Relaxed structures from a DFT study of the reaction Al (adatom) + Ge (top layer) → Al (top layer) + Ge (adatom) (incorporation of an adatom) on clean Ge(001)-2×1

They can include metastable forms and reference structures, such as a clean host or a free molecule. Learned potentials proposed many of the starting structures, and made any amorphous part.

A slab (AlGe112H32, net moment 1 μB), relaxed in r2SCAN+rVV10 with the first 64 atoms held:
145
Lattice="16.001 0 0 0 16.001 0 0 0 25" pbc="T T F"
H 2 0.829 6
H 6 0.829 6
H 10.001 0.829 6
H 14.001 0.829 6
H 2 3.171 6
H 6 3.171 6
H 10.001 3.171 6
H 14.001 3.171 6
H 2 4.829 6
H 6 4.829 6
H 10.001 4.829 6
H 14.001 4.829 6
H 2 7.171 6
H 6 7.171 6
H 10.001 7.171 6
H 14.001 7.171 6
H 2 8.83 6
H 6 8.83 6
H 10.001 8.83 6
H 14.001 8.83 6
H 2 11.172 6
H 6 11.172 6
H 10.001 11.172 6
H 14.001 11.172 6
H 2 12.83 6
H 6 12.83 6
H 10.001 12.83 6
H 14.001 12.83 6
H 2 15.172 6
H 6 15.172 6
H 10.001 15.172 6
H 14.001 15.172 6
Ge 2 2 7
Ge 6 2 7
Ge 10.001 2 7
Ge 14.001 2 7
Ge 2 6 7
Ge 6 6 7
Ge 10.001 6 7
Ge 14.001 6 7
Ge 2 10.001 7
Ge 6 10.001 7
Ge 10.001 10.001 7
Ge 14.001 10.001 7
Ge 2 14.001 7
Ge 6 14.001 7
Ge 10.001 14.001 7
Ge 14.001 14.001 7
Ge 0 2 8.414
Ge 4 2 8.414
Ge 8.001 2 8.414
Ge 12.001 2 8.414
Ge 0 6 8.414
Ge 4 6 8.414
Ge 8.001 6 8.414
Ge 12.001 6 8.414
Ge 0 10.001 8.414
Ge 4 10.001 8.414
Ge 8.001 10.001 8.414
Ge 12.001 10.001 8.414
Ge 0 14.001 8.414
Ge 4 14.001 8.414
Ge 8.001 14.001 8.414
Ge 12.001 14.001 8.414
Ge 4.067 0 9.823
Ge 7.997 0.002 9.834
Ge 12.059 0.001 9.831
Ge 15.983 0.004 9.833
Ge 4.008 3.996 9.817
Ge 7.93 3.996 9.819
Ge 12.008 4 9.821
Ge 15.951 3.992 9.807
Ge -0.001 8.008 9.81
Ge 4.069 8.002 9.827
Ge 7.975 8.007 9.825
Ge 12.035 7.999 9.833
Ge 4.02 12.002 9.821
Ge 7.953 11.995 9.835
Ge 12.014 11.998 9.826
Ge 15.942 12.002 9.822
Ge 2.035 0.003 11.144
Ge 1.967 3.998 11.14
Ge 9.962 3.973 11.139
Ge 2.034 8.004 11.143
Ge 1.974 12.005 11.139
Ge 10.04 0.007 11.175
Ge 10 8.006 11.175
Ge 9.989 11.973 11.172
Ge 6.032 -0.001 11.329
Ge 14.021 0.015 11.343
Ge 5.956 3.987 11.315
Ge 13.988 3.972 11.289
Ge 6.029 8.006 11.347
Ge 14.037 8.027 11.285
Ge 5.973 12.004 11.326
Ge 13.972 12.016 11.325
Ge 2.004 2.003 12.537
Ge 1.98 6 12.526
Ge 9.808 5.967 12.51
Ge 2.01 10.006 12.529
Ge 2.004 14.002 12.531
Ge 10.003 13.987 12.542
Ge 10.033 2.01 12.574
Ge 9.981 9.986 12.609
Ge 14.067 6 12.673
Ge 6.013 1.997 12.787
Ge 13.986 2.017 12.815
Ge 5.975 5.974 12.772
Ge 6.018 10.024 12.801
Ge 14.034 10.009 12.775
Ge 6.009 14.001 12.793
Ge 14.004 14.01 12.797
Ge 11.898 6.045 13.797
Ge 3.924 1.871 14.128
Ge 0.085 2.136 14.126
Ge 8.094 2.133 14.134
Ge 0.068 5.871 14.129
Ge 3.894 6.12 14.11
Ge 3.921 9.873 14.123
Ge 0.102 10.141 14.123
Ge 0.093 13.878 14.126
Ge 8.096 13.891 14.138
Ge 3.918 14.13 14.126
Ge 11.918 14.161 14.136
Ge 11.904 1.97 14.184
Ge 7.983 5.797 14.197
Ge 11.978 9.948 14.164
Ge 8.065 10.164 14.197
Ge 0.991 0.008 14.913
Ge 9 0.017 14.89
Ge 3.004 3.994 14.915
Ge 0.976 8.002 14.903
Al 8.78 7.96 14.938
Ge 3.016 12.001 14.913
Ge 10.994 12.056 14.976
Ge 11.086 4.099 15.215
Ge 11.26 7.894 15.372
Ge 3.38 0.001 15.738
Ge 11.373 0.039 15.741
Ge 0.604 4.001 15.745
Ge 3.365 7.993 15.725
Ge 0.624 12.008 15.743
Ge 8.559 3.965 15.797
Ge 8.6 12.049 15.775
Ge 12.425 5.914 16.374

A slab (AlGe112H32, net moment 1 μB), relaxed in r2SCAN+rVV10 with the first 64 atoms held:
145
Lattice="16.001 0 0 0 16.001 0 0 0 25" pbc="T T F"
H 2 0.829 6
H 6 0.829 6
H 10.001 0.829 6
H 14.001 0.829 6
H 2 3.171 6
H 6 3.171 6
H 10.001 3.171 6
H 14.001 3.171 6
H 2 4.829 6
H 6 4.829 6
H 10.001 4.829 6
H 14.001 4.829 6
H 2 7.171 6
H 6 7.171 6
H 10.001 7.171 6
H 14.001 7.171 6
H 2 8.83 6
H 6 8.83 6
H 10.001 8.83 6
H 14.001 8.83 6
H 2 11.172 6
H 6 11.172 6
H 10.001 11.172 6
H 14.001 11.172 6
H 2 12.83 6
H 6 12.83 6
H 10.001 12.83 6
H 14.001 12.83 6
H 2 15.172 6
H 6 15.172 6
H 10.001 15.172 6
H 14.001 15.172 6
Ge 2 2 7
Ge 6 2 7
Ge 10.001 2 7
Ge 14.001 2 7
Ge 2 6 7
Ge 6 6 7
Ge 10.001 6 7
Ge 14.001 6 7
Ge 2 10.001 7
Ge 6 10.001 7
Ge 10.001 10.001 7
Ge 14.001 10.001 7
Ge 2 14.001 7
Ge 6 14.001 7
Ge 10.001 14.001 7
Ge 14.001 14.001 7
Ge 0 2 8.414
Ge 4 2 8.414
Ge 8.001 2 8.414
Ge 12.001 2 8.414
Ge 0 6 8.414
Ge 4 6 8.414
Ge 8.001 6 8.414
Ge 12.001 6 8.414
Ge 0 10.001 8.414
Ge 4 10.001 8.414
Ge 8.001 10.001 8.414
Ge 12.001 10.001 8.414
Ge 0 14.001 8.414
Ge 4 14.001 8.414
Ge 8.001 14.001 8.414
Ge 12.001 14.001 8.414
Ge 12.01 0.002 9.828
Ge 4.054 3.995 9.814
Ge 7.993 4.005 9.83
Ge 12.05 4.004 9.833
Ge 15.979 4 9.828
Ge 4.023 8 9.828
Ge 7.947 7.996 9.827
Ge 12.009 8.002 9.829
Ge 15.956 7.992 9.807
Ge -0.002 12.008 9.812
Ge 4.057 12.005 9.816
Ge 7.97 12.008 9.819
Ge 12.043 11.998 9.819
Ge 4.026 15.999 9.83
Ge 7.953 15.997 9.838
Ge 15.939 15.998 9.825
Ge 1.972 0 11.141
Ge 2.028 3.999 11.141
Ge 1.974 8 11.142
Ge 2.032 12.005 11.145
Ge 10.011 12.044 11.14
Ge 9.985 0 11.179
Ge 10.027 4.041 11.181
Ge 9.97 8.011 11.173
Ge 6.017 3.976 11.308
Ge 14.02 3.995 11.336
Ge 5.984 8.001 11.336
Ge 13.995 7.967 11.293
Ge 6.008 12.023 11.321
Ge 14.033 12.017 11.285
Ge 5.983 15.981 11.345
Ge 13.967 15.998 11.329
Ge 2 2 12.53
Ge 10.002 2.022 12.548
Ge 2.005 6 12.53
Ge 1.98 10.001 12.529
Ge 9.808 10.052 12.507
Ge 2.008 14.005 12.537
Ge 10.046 6.04 12.61
Ge 9.972 14.003 12.58
Ge 14.068 9.999 12.681
Ge 5.999 1.99 12.792
Ge 13.999 1.989 12.797
Ge 5.98 5.967 12.755
Ge 14.009 5.992 12.8
Ge 5.974 10.022 12.767
Ge 6.048 13.995 12.829
Ge 14.013 13.985 12.783
Ge 11.896 9.922 13.803
Ge 8.077 1.81 14.147
Ge 0.088 1.861 14.128
Ge 3.909 2.116 14.126
Ge 11.912 2.101 14.138
Ge 3.915 5.858 14.126
Ge 8.023 5.933 14.142
Ge 0.097 6.12 14.12
Ge 0.071 9.864 14.135
Ge 3.897 10.129 14.112
Ge 3.93 13.86 14.127
Ge 0.091 14.125 14.126
Ge 11.956 5.894 14.195
Ge 7.977 10.202 14.194
Ge 11.941 13.895 14.165
Ge 8.138 13.965 14.19
Ge 9.054 3.892 14.92
Ge 0.99 3.99 14.913
Ge 3.018 7.993 14.907
Al 8.885 8.074 14.932
Ge 0.98 11.993 14.914
Ge 3.013 15.983 14.914
Ge 10.945 15.99 14.952
Ge 10.999 11.845 15.231
Ge 11.353 8.033 15.342
Ge 3.379 3.988 15.74
Ge 0.619 7.987 15.739
Ge 3.371 11.991 15.737
Ge 8.578 15.928 15.717
Ge 0.621 15.994 15.744
Ge 11.428 3.977 15.767
Ge 8.479 12.053 15.791
Ge 12.372 10.064 16.402

A slab (AlGe112H32, net moment 1 μB), relaxed in r2SCAN+rVV10 with the first 64 atoms held:
145
Lattice="16.001 0 0 0 16.001 0 0 0 25" pbc="T T F"
H 2 0.829 6
H 6 0.829 6
H 10.001 0.829 6
H 14.001 0.829 6
H 2 3.171 6
H 6 3.171 6
H 10.001 3.171 6
H 14.001 3.171 6
H 2 4.829 6
H 6 4.829 6
H 10.001 4.829 6
H 14.001 4.829 6
H 2 7.171 6
H 6 7.171 6
H 10.001 7.171 6
H 14.001 7.171 6
H 2 8.83 6
H 6 8.83 6
H 10.001 8.83 6
H 14.001 8.83 6
H 2 11.172 6
H 6 11.172 6
H 10.001 11.172 6
H 14.001 11.172 6
H 2 12.83 6
H 6 12.83 6
H 10.001 12.83 6
H 14.001 12.83 6
H 2 15.172 6
H 6 15.172 6
H 10.001 15.172 6
H 14.001 15.172 6
Ge 2 2 7
Ge 6 2 7
Ge 10.001 2 7
Ge 14.001 2 7
Ge 2 6 7
Ge 6 6 7
Ge 10.001 6 7
Ge 14.001 6 7
Ge 2 10.001 7
Ge 6 10.001 7
Ge 10.001 10.001 7
Ge 14.001 10.001 7
Ge 2 14.001 7
Ge 6 14.001 7
Ge 10.001 14.001 7
Ge 14.001 14.001 7
Ge 0 2 8.414
Ge 4 2 8.414
Ge 8.001 2 8.414
Ge 12.001 2 8.414
Ge 0 6 8.414
Ge 4 6 8.414
Ge 8.001 6 8.414
Ge 12.001 6 8.414
Ge 0 10.001 8.414
Ge 4 10.001 8.414
Ge 8.001 10.001 8.414
Ge 12.001 10.001 8.414
Ge 0 14.001 8.414
Ge 4 14.001 8.414
Ge 8.001 14.001 8.414
Ge 12.001 14.001 8.414
Ge 4.01 0.002 9.819
Ge 7.931 0.002 9.822
Ge 12.011 -0.001 9.824
Ge 15.95 0.009 9.807
Ge 4.052 3.996 9.815
Ge 8 3.998 9.838
Ge 12.043 4.002 9.843
Ge 15.971 3.994 9.833
Ge 4.022 8 9.827
Ge 7.967 8.008 9.843
Ge 12.018 8.004 9.838
Ge 15.938 8.001 9.826
Ge 0.004 11.993 9.802
Ge 4.051 12.004 9.811
Ge 7.978 11.996 9.817
Ge 12.048 11.999 9.822
Ge 1.967 0.002 11.14
Ge 9.961 0.039 11.144
Ge 2.024 3.996 11.141
Ge 1.973 7.996 11.141
Ge 2.031 12.003 11.143
Ge 10.027 3.999 11.209
Ge 9.995 8.012 11.205
Ge 10.01 11.995 11.153
Ge 5.96 0.013 11.32
Ge 13.992 0.029 11.293
Ge 6.018 3.984 11.304
Ge 14.012 3.974 11.35
Ge 5.988 8 11.33
Ge 13.977 7.989 11.344
Ge 6.011 12.019 11.3
Ge 14.05 11.973 11.272
Ge 1.997 1.998 12.535
Ge 2.001 5.996 12.53
Ge 2.011 9.999 12.525
Ge 1.979 14.003 12.53
Ge 9.909 14.017 12.496
Ge 10.043 1.986 12.6
Ge 10.031 6.017 12.614
Ge 10.063 10.033 12.607
Ge 14.067 13.991 12.652
Ge 6.007 2.006 12.791
Ge 13.967 1.974 12.837
Ge 5.983 5.975 12.757
Ge 14.004 5.976 12.798
Ge 5.973 10.029 12.752
Ge 14.036 10.015 12.783
Ge 5.963 14.01 12.766
Ge 11.942 13.967 13.843
Ge 8.082 1.823 14.141
Ge 0.081 1.86 14.128
Ge 3.914 2.133 14.125
Ge 3.915 5.865 14.118
Ge 0.093 6.118 14.121
Ge 0.107 9.865 14.119
Ge 8.023 10.049 14.13
Ge 3.913 10.144 14.126
Ge 3.89 13.884 14.115
Ge 0.057 14.125 14.122
Ge 8.025 14.238 14.123
Ge 11.891 1.97 14.234
Ge 11.951 5.883 14.173
Ge 8.007 5.962 14.169
Ge 11.997 10.058 14.184
Ge 2.998 0.01 14.915
Ge 9.053 3.908 14.9
Ge 0.987 3.988 14.914
Ge 3.029 8.001 14.901
Ge 0.974 12.003 14.906
Ge 8.941 12.139 14.888
Al 9.051 8.002 15.001
Ge 11.495 7.975 15.41
Ge 11.101 15.877 15.393
Ge 11.37 12.115 15.502
Ge 3.379 4 15.738
Ge 11.413 3.961 15.729
Ge 0.638 7.992 15.732
Ge 3.368 12.018 15.737
Ge 0.599 15.99 15.742
Ge 8.567 15.998 15.794
Ge 12.673 14.186 16.298

A slab (AlGe112H32, net moment 1 μB), relaxed in r2SCAN+rVV10 with the first 64 atoms held:
145
Lattice="16.001 0 0 0 16.001 0 0 0 25" pbc="T T F"
H 2 0.829 6
H 6 0.829 6
H 10.001 0.829 6
H 14.001 0.829 6
H 2 3.171 6
H 6 3.171 6
H 10.001 3.171 6
H 14.001 3.171 6
H 2 4.829 6
H 6 4.829 6
H 10.001 4.829 6
H 14.001 4.829 6
H 2 7.171 6
H 6 7.171 6
H 10.001 7.171 6
H 14.001 7.171 6
H 2 8.83 6
H 6 8.83 6
H 10.001 8.83 6
H 14.001 8.83 6
H 2 11.172 6
H 6 11.172 6
H 10.001 11.172 6
H 14.001 11.172 6
H 2 12.83 6
H 6 12.83 6
H 10.001 12.83 6
H 14.001 12.83 6
H 2 15.172 6
H 6 15.172 6
H 10.001 15.172 6
H 14.001 15.172 6
Ge 2 2 7
Ge 6 2 7
Ge 10.001 2 7
Ge 14.001 2 7
Ge 2 6 7
Ge 6 6 7
Ge 10.001 6 7
Ge 14.001 6 7
Ge 2 10.001 7
Ge 6 10.001 7
Ge 10.001 10.001 7
Ge 14.001 10.001 7
Ge 2 14.001 7
Ge 6 14.001 7
Ge 10.001 14.001 7
Ge 14.001 14.001 7
Ge 0 2 8.414
Ge 4 2 8.414
Ge 8.001 2 8.414
Ge 12.001 2 8.414
Ge 0 6 8.414
Ge 4 6 8.414
Ge 8.001 6 8.414
Ge 12.001 6 8.414
Ge 0 10.001 8.414
Ge 4 10.001 8.414
Ge 8.001 10.001 8.414
Ge 12.001 10.001 8.414
Ge 0 14.001 8.414
Ge 4 14.001 8.414
Ge 8.001 14.001 8.414
Ge 12.001 14.001 8.414
Ge 4.042 0.008 9.804
Ge 7.981 0 9.817
Ge 12.07 0.003 9.815
Ge 15.989 0.003 9.818
Ge 4.024 3.997 9.834
Ge 7.949 3.999 9.836
Ge 12.006 3.997 9.831
Ge 15.938 4 9.822
Ge 4.071 8 9.83
Ge 7.993 8.007 9.841
Ge 12.045 8.006 9.844
Ge 15.985 8 9.825
Ge 4.002 11.994 9.81
Ge 7.949 12.003 9.822
Ge 12.027 11.993 9.818
Ge 15.944 12 9.818
Ge 2.027 0.004 11.143
Ge 10.033 0.045 11.124
Ge 1.968 4.001 11.143
Ge 2.033 7.996 11.141
Ge 1.969 11.997 11.145
Ge 9.989 11.968 11.144
Ge 9.975 4.005 11.177
Ge 10.023 7.998 11.205
Ge 6 0.035 11.287
Ge 14.036 0.018 11.319
Ge 5.983 3.998 11.347
Ge 13.97 4.004 11.322
Ge 6.037 7.984 11.349
Ge 14.028 7.988 11.329
Ge 5.961 11.973 11.293
Ge 13.982 11.991 11.321
Ge 10.128 14.013 12.446
Ge 1.994 2.001 12.537
Ge 1.997 5.999 12.536
Ge 1.991 9.996 12.531
Ge 2.009 14.001 12.525
Ge 9.975 1.995 12.568
Ge 9.951 5.985 12.591
Ge 9.936 10.035 12.62
Ge 5.903 14.01 12.669
Ge 6.009 1.988 12.811
Ge 13.984 2.01 12.786
Ge 6.032 5.984 12.826
Ge 13.977 5.99 12.798
Ge 5.987 10.005 12.793
Ge 14.006 9.993 12.784
Ge 14.042 14.006 12.751
Ge 8.072 14.013 13.787
Ge 3.91 1.871 14.127
Ge 11.904 1.877 14.134
Ge 0.073 2.135 14.125
Ge 0.074 5.868 14.123
Ge 3.917 6.126 14.122
Ge 3.903 9.86 14.123
Ge 0.085 10.123 14.128
Ge 0.102 13.877 14.118
Ge 3.91 14.13 14.135
Ge 11.973 14.184 14.103
Ge 8.096 2.049 14.172
Ge 8.077 5.883 14.218
Ge 11.902 6.135 14.161
Ge 11.937 9.789 14.153
Ge 8.003 9.957 14.233
Ge 0.984 0.011 14.913
Ge 3.008 4.002 14.913
Ge 10.98 4.001 14.919
Ge 0.98 7.99 14.915
Ge 3.015 11.992 14.906
Ge 11.225 12 14.859
Al 9.135 7.927 15.11
Ge 8.759 12.088 15.227
Ge 8.922 15.925 15.177
Ge 3.381 0.005 15.745
Ge 8.61 3.946 15.745
Ge 0.617 4.002 15.738
Ge 3.373 7.991 15.74
Ge 0.623 12.003 15.734
Ge 11.576 7.976 15.844
Ge 11.45 15.99 15.773
Ge 7.779 14.052 16.422

A slab (AlGe112H32, net moment 1 μB), relaxed in r2SCAN+rVV10 with the first 64 atoms held:
145
Lattice="16.001 0 0 0 16.001 0 0 0 25" pbc="T T F"
H 2 0.829 6
H 6 0.829 6
H 10.001 0.829 6
H 14.001 0.829 6
H 2 3.171 6
H 6 3.171 6
H 10.001 3.171 6
H 14.001 3.171 6
H 2 4.829 6
H 6 4.829 6
H 10.001 4.829 6
H 14.001 4.829 6
H 2 7.171 6
H 6 7.171 6
H 10.001 7.171 6
H 14.001 7.171 6
H 2 8.83 6
H 6 8.83 6
H 10.001 8.83 6
H 14.001 8.83 6
H 2 11.172 6
H 6 11.172 6
H 10.001 11.172 6
H 14.001 11.172 6
H 2 12.83 6
H 6 12.83 6
H 10.001 12.83 6
H 14.001 12.83 6
H 2 15.172 6
H 6 15.172 6
H 10.001 15.172 6
H 14.001 15.172 6
Ge 2 2 7
Ge 6 2 7
Ge 10.001 2 7
Ge 14.001 2 7
Ge 2 6 7
Ge 6 6 7
Ge 10.001 6 7
Ge 14.001 6 7
Ge 2 10.001 7
Ge 6 10.001 7
Ge 10.001 10.001 7
Ge 14.001 10.001 7
Ge 2 14.001 7
Ge 6 14.001 7
Ge 10.001 14.001 7
Ge 14.001 14.001 7
Ge 0 2 8.414
Ge 4 2 8.414
Ge 8.001 2 8.414
Ge 12.001 2 8.414
Ge 0 6 8.414
Ge 4 6 8.414
Ge 8.001 6 8.414
Ge 12.001 6 8.414
Ge 0 10.001 8.414
Ge 4 10.001 8.414
Ge 8.001 10.001 8.414
Ge 12.001 10.001 8.414
Ge 0 14.001 8.414
Ge 4 14.001 8.414
Ge 8.001 14.001 8.414
Ge 12.001 14.001 8.414
Ge 4.059 -0.001 9.832
Ge 12.06 0 9.82
Ge 15.991 0 9.838
Ge 4.026 4.005 9.831
Ge 7.949 4 9.826
Ge 12.009 3.998 9.82
Ge 15.942 4.005 9.832
Ge 4.07 8.002 9.828
Ge 8.015 7.994 9.82
Ge 12.04 7.998 9.83
Ge 15.96 7.995 9.817
Ge 4.023 12 9.823
Ge 7.963 12.007 9.81
Ge 12.003 12.003 9.817
Ge 15.927 12.004 9.818
Ge 7.983 15.998 9.828
Ge 10.03 -0.002 11.14
Ge 2.011 7.998 11.118
Ge 1.963 12.046 11.127
Ge 2.038 -0.001 11.174
Ge 1.979 4.01 11.158
Ge 9.978 4.01 11.155
Ge 10.03 7.998 11.192
Ge 9.976 11.987 11.156
Ge 14.024 -0.001 11.331
Ge 5.98 3.994 11.337
Ge 13.966 3.991 11.322
Ge 6.058 7.978 11.31
Ge 14.009 7.993 11.328
Ge 6 12.02 11.296
Ge 13.956 12.014 11.313
Ge 6.021 15.984 11.34
Ge 10.003 1.996 12.524
Ge 1.88 10.017 12.465
Ge 10.002 14.001 12.522
Ge 1.999 2.017 12.558
Ge 2.022 6.038 12.553
Ge 9.963 5.98 12.573
Ge 9.942 10.014 12.576
Ge 2.023 13.999 12.577
Ge 6.143 10.01 12.703
Ge 6.021 1.986 12.793
Ge 13.98 1.998 12.793
Ge 6.099 5.991 12.805
Ge 13.949 5.984 12.785
Ge 13.92 10.013 12.757
Ge 6.001 13.981 12.813
Ge 13.985 14.001 12.789
Ge 3.948 9.956 13.791
Ge 3.938 1.814 14.14
Ge 11.895 1.883 14.132
Ge 0.071 2.108 14.132
Ge 8.102 2.113 14.129
Ge 0.056 5.82 14.1
Ge 3.982 6.012 14.112
Ge 0.001 10.196 14.097
Ge 0.072 13.856 14.127
Ge 8.097 13.869 14.125
Ge 11.897 14.115 14.129
Ge 8.114 5.908 14.226
Ge 11.895 6.155 14.171
Ge 11.882 9.848 14.162
Ge 8.085 10.075 14.229
Ge 3.909 14.021 14.173
Ge 10.988 4.015 14.925
Ge 0.76 8.021 14.851
Ge 10.979 11.987 14.922
Ge 0.984 15.975 14.907
Ge 8.991 15.99 14.895
Ge 3.003 3.916 14.961
Al 9.131 7.995 15.056
Ge 3.071 11.888 15.186
Ge 3.217 8.067 15.295
Ge 0.6 3.98 15.747
Ge 8.608 3.964 15.745
Ge 8.594 12.022 15.74
Ge 3.364 15.942 15.741
Ge 11.376 15.998 15.737
Ge 11.568 8.006 15.836
Ge 0.55 11.982 15.773
Ge 4.296 10.037 16.413

A slab (AlGe112H32, net moment 1 μB), relaxed in r2SCAN+rVV10 with the first 64 atoms held:
145
Lattice="16.001 0 0 0 16.001 0 0 0 25" pbc="T T F"
H 2 0.829 6
H 6 0.829 6
H 10.001 0.829 6
H 14.001 0.829 6
H 2 3.171 6
H 6 3.171 6
H 10.001 3.171 6
H 14.001 3.171 6
H 2 4.829 6
H 6 4.829 6
H 10.001 4.829 6
H 14.001 4.829 6
H 2 7.171 6
H 6 7.171 6
H 10.001 7.171 6
H 14.001 7.171 6
H 2 8.83 6
H 6 8.83 6
H 10.001 8.83 6
H 14.001 8.83 6
H 2 11.172 6
H 6 11.172 6
H 10.001 11.172 6
H 14.001 11.172 6
H 2 12.83 6
H 6 12.83 6
H 10.001 12.83 6
H 14.001 12.83 6
H 2 15.172 6
H 6 15.172 6
H 10.001 15.172 6
H 14.001 15.172 6
Ge 2 2 7
Ge 6 2 7
Ge 10.001 2 7
Ge 14.001 2 7
Ge 2 6 7
Ge 6 6 7
Ge 10.001 6 7
Ge 14.001 6 7
Ge 2 10.001 7
Ge 6 10.001 7
Ge 10.001 10.001 7
Ge 14.001 10.001 7
Ge 2 14.001 7
Ge 6 14.001 7
Ge 10.001 14.001 7
Ge 14.001 14.001 7
Ge 0 2 8.414
Ge 4 2 8.414
Ge 8.001 2 8.414
Ge 12.001 2 8.414
Ge 0 6 8.414
Ge 4 6 8.414
Ge 8.001 6 8.414
Ge 12.001 6 8.414
Ge 0 10.001 8.414
Ge 4 10.001 8.414
Ge 8.001 10.001 8.414
Ge 12.001 10.001 8.414
Ge 0 14.001 8.414
Ge 4 14.001 8.414
Ge 8.001 14.001 8.414
Ge 12.001 14.001 8.414
Ge 7.946 0.002 9.827
Ge 4.059 3.999 9.816
Ge 7.983 4.001 9.824
Ge 12.044 4.002 9.832
Ge 15.992 4.002 9.819
Ge 4.028 7.996 9.835
Ge 7.953 8.001 9.83
Ge 12.017 8.001 9.83
Ge 15.943 8.002 9.82
Ge 4.044 12.002 9.809
Ge 7.993 12.002 9.831
Ge 12.045 11.999 9.838
Ge 15.974 12.006 9.828
Ge 4.013 15.998 9.816
Ge 12.019 15.998 9.82
Ge 15.953 15.996 9.809
Ge 9.984 0.007 11.149
Ge 2.034 4 11.143
Ge 1.974 7.999 11.142
Ge 2.022 12.002 11.14
Ge 1.972 15.998 11.141
Ge 10.013 4.014 11.169
Ge 9.98 7.994 11.167
Ge 10.022 11.992 11.192
Ge 6.02 3.98 11.316
Ge 14.03 4.008 11.309
Ge 5.996 7.979 11.347
Ge 13.981 8.016 11.327
Ge 6.008 12.001 11.291
Ge 14.016 12.012 11.339
Ge 5.965 15.987 11.313
Ge 13.99 15.975 11.296
Ge 2.009 1.997 12.527
Ge 9.96 2.006 12.537
Ge 2.007 6 12.534
Ge 1.998 10.001 12.527
Ge 1.99 14 12.532
Ge 9.976 6.001 12.576
Ge 10.024 9.976 12.594
Ge 9.997 14.024 12.563
Ge 14.064 1.977 12.715
Ge 5.992 1.976 12.769
Ge 6.013 5.957 12.801
Ge 14.024 6.001 12.77
Ge 5.976 10.018 12.753
Ge 13.999 10.019 12.797
Ge 5.98 13.98 12.76
Ge 13.981 14.016 12.81
Ge 11.98 2.084 14.008
Ge 0.1 1.864 14.119
Ge 8.069 1.862 14.098
Ge 3.92 2.122 14.119
Ge 3.92 5.857 14.129
Ge 0.093 6.134 14.125
Ge 11.928 6.101 14.084
Ge 0.088 9.874 14.118
Ge 8.006 10.034 14.147
Ge 3.909 10.131 14.116
Ge 3.909 13.861 14.116
Ge 0.08 14.133 14.129
Ge 8.037 14.165 14.116
Ge 8.079 5.929 14.19
Ge 11.938 10.125 14.16
Ge 11.892 13.972 14.179
Ge 0.985 4 14.905
Ge 3.027 7.995 14.905
Ge 0.983 12.002 14.91
Ge 9.028 12.092 14.875
Ge 3.026 15.993 14.909
Ge 10.936 0.101 15.003
Al 9.019 8.008 15.052
Ge 8.576 3.863 15.42
Ge 11.508 4.048 15.365
Ge 11.469 8.082 15.458
Ge 8.508 0.016 15.747
Ge 3.375 3.987 15.739
Ge 0.634 8.006 15.734
Ge 3.376 11.998 15.735
Ge 11.391 12.037 15.717
Ge 0.632 15.999 15.74
Ge 10.159 2.769 16.896
